Relaxed surfaces of RuRh2 (R-3m)

Miller indices refer to the conventional cell with roughly a = 2.7 Å, c = 38.9 Å. A slab's termination, or an adsorbate's site, needn't be the most stable one. Unless it was free, the lattice is the bulk crystal's, which may come from another functional.

A (0001) slab (4 Rh and 2 Ru atoms), relaxed in RPBE with the first 2 atoms held:
6
Lattice="2.7284 0 0 -1.3642 2.3629 0 0 0 25.3804" pbc="T T F"
Rh 1.364 0.788 11.689
Ru 0 0 13.879
Rh 0 0 7.258
Rh 0 1.575 9.431
Ru 1.364 0.788 15.976
Rh 0 0 18.128

A (0001) slab with N added as an adsorbate (1 N, 16 Rh and 8 Ru atoms), relaxed in RPBE with the first 16 atoms held:
25
Lattice="5.4568 0 0 -2.7284 4.7257 0 0 0 25.3804" pbc="T T F"
Rh 0 0 6.002
Rh 2.728 0 6.002
Rh -1.364 2.363 6.002
Rh 1.364 2.363 6.002
Ru 1.364 0.788 8.155
Ru 4.093 0.788 8.155
Ru 0 3.15 8.155
Ru 2.728 3.15 8.155
Ru 0 0 10.251
Ru 2.728 0 10.251
Ru -1.364 2.363 10.251
Ru 1.364 2.363 10.251
Rh 1.364 0.788 12.442
Rh 4.093 0.788 12.442
Rh 0 3.15 12.442
Rh 2.728 3.15 12.442
Rh -0.002 1.574 14.718
Rh 2.73 1.574 14.718
Rh -1.364 3.938 14.659
Rh 1.364 3.94 14.718
Rh 1.364 2.363 16.841
Rh 2.755 0.015 16.985
Rh 5.43 0.015 16.985
Rh 4.093 2.332 16.985
N -1.364 3.938 18.017

A (0001) slab with N added as an adsorbate (1 N, 16 Rh and 8 Ru atoms), relaxed in RPBE with the first 16 atoms held:
25
Lattice="5.4568 0 0 -2.7284 4.7257 0 0 0 25.3804" pbc="T T F"
Rh 0 0 6.002
Rh 2.728 0 6.002
Rh -1.364 2.363 6.002
Rh 1.364 2.363 6.002
Ru 1.364 0.788 8.155
Ru 4.093 0.788 8.155
Ru 0 3.15 8.155
Ru 2.728 3.15 8.155
Ru 0 0 10.251
Ru 2.728 0 10.251
Ru -1.364 2.363 10.251
Ru 1.364 2.363 10.251
Rh 1.364 0.788 12.442
Rh 4.093 0.788 12.442
Rh 0 3.15 12.442
Rh 2.728 3.15 12.442
Rh -0.001 1.575 14.686
Rh 2.729 1.575 14.686
Rh -1.364 3.938 14.724
Rh 1.364 3.939 14.686
Rh 1.364 2.363 16.843
Rh -1.364 2.397 17.002
Rh -2.699 4.709 17.002
Rh -0.03 4.709 17.002
N 4.093 0.788 18.04

A (0001) slab with O added as an adsorbate (1 O, 16 Rh and 8 Ru atoms), relaxed in RPBE with the first 16 atoms held:
25
Lattice="5.4568 0 0 -2.7284 4.7257 0 0 0 25.3804" pbc="T T F"
Rh 0 0 6.002
Rh 2.728 0 6.002
Rh -1.364 2.363 6.002
Rh 1.364 2.363 6.002
Ru 1.364 0.788 8.155
Ru 4.093 0.788 8.155
Ru 0 3.15 8.155
Ru 2.728 3.15 8.155
Ru 0 0 10.251
Ru 2.728 0 10.251
Ru -1.364 2.363 10.251
Ru 1.364 2.363 10.251
Rh 1.364 0.788 12.442
Rh 4.093 0.788 12.442
Rh 0 3.15 12.442
Rh 2.728 3.15 12.442
Rh 0 1.575 14.686
Rh 2.728 1.575 14.686
Rh -1.364 3.938 14.686
Rh 1.364 3.938 14.739
Rh -1.364 2.363 16.851
Rh 1.364 2.395 16.96
Rh 0.028 4.71 16.96
Rh 2.7 4.71 16.96
O 1.364 0.788 18.175

A (0001) slab with O added as an adsorbate (1 O, 16 Rh and 8 Ru atoms), relaxed in RPBE with the first 16 atoms held:
25
Lattice="5.4568 0 0 -2.7284 4.7257 0 0 0 25.3804" pbc="T T F"
Rh 0 0 6.002
Rh 2.728 0 6.002
Rh -1.364 2.363 6.002
Rh 1.364 2.363 6.002
Ru 1.364 0.788 8.155
Ru 4.093 0.788 8.155
Ru 0 3.15 8.155
Ru 2.728 3.15 8.155
Ru 0 0 10.251
Ru 2.728 0 10.251
Ru -1.364 2.363 10.251
Ru 1.364 2.363 10.251
Rh 1.364 0.788 12.442
Rh 4.093 0.788 12.442
Rh 0 3.15 12.442
Rh 2.728 3.15 12.442
Rh -0.005 1.573 14.708
Rh 2.733 1.573 14.708
Rh -1.364 3.938 14.66
Rh 1.364 3.943 14.708
Rh 1.364 2.363 16.829
Rh 2.76 0.018 16.968
Rh 5.425 0.018 16.968
Rh 4.093 2.327 16.968
O -1.364 3.938 18.159

A (0001) slab with O added as an adsorbate (1 O, 16 Rh and 8 Ru atoms), relaxed in RPBE with the first 16 atoms held:
25
Lattice="5.4568 0 0 -2.7284 4.7257 0 0 0 25.3804" pbc="T T F"
Rh 0 0 6.008
Rh 2.728 0 6.008
Rh -1.364 2.363 6.008
Rh 1.364 2.363 6.008
Rh 0 1.575 8.181
Rh 2.728 1.575 8.181
Rh -1.364 3.938 8.181
Rh 1.364 3.938 8.181
Rh 1.364 0.788 10.439
Rh 4.093 0.788 10.439
Rh 0 3.15 10.439
Rh 2.728 3.15 10.439
Ru 0 0 12.629
Ru 2.728 0 12.629
Ru -1.364 2.363 12.629
Ru 1.364 2.363 12.629
Ru 1.342 0.802 14.728
Ru 4.117 0.802 14.728
Ru 0.001 3.124 14.728
Ru 2.729 3.151 14.689
Rh 2.728 0 16.849
Rh -0.001 0.054 16.954
Rh -1.317 2.335 16.954
Rh 1.317 2.336 16.953
O 2.728 3.15 18.135
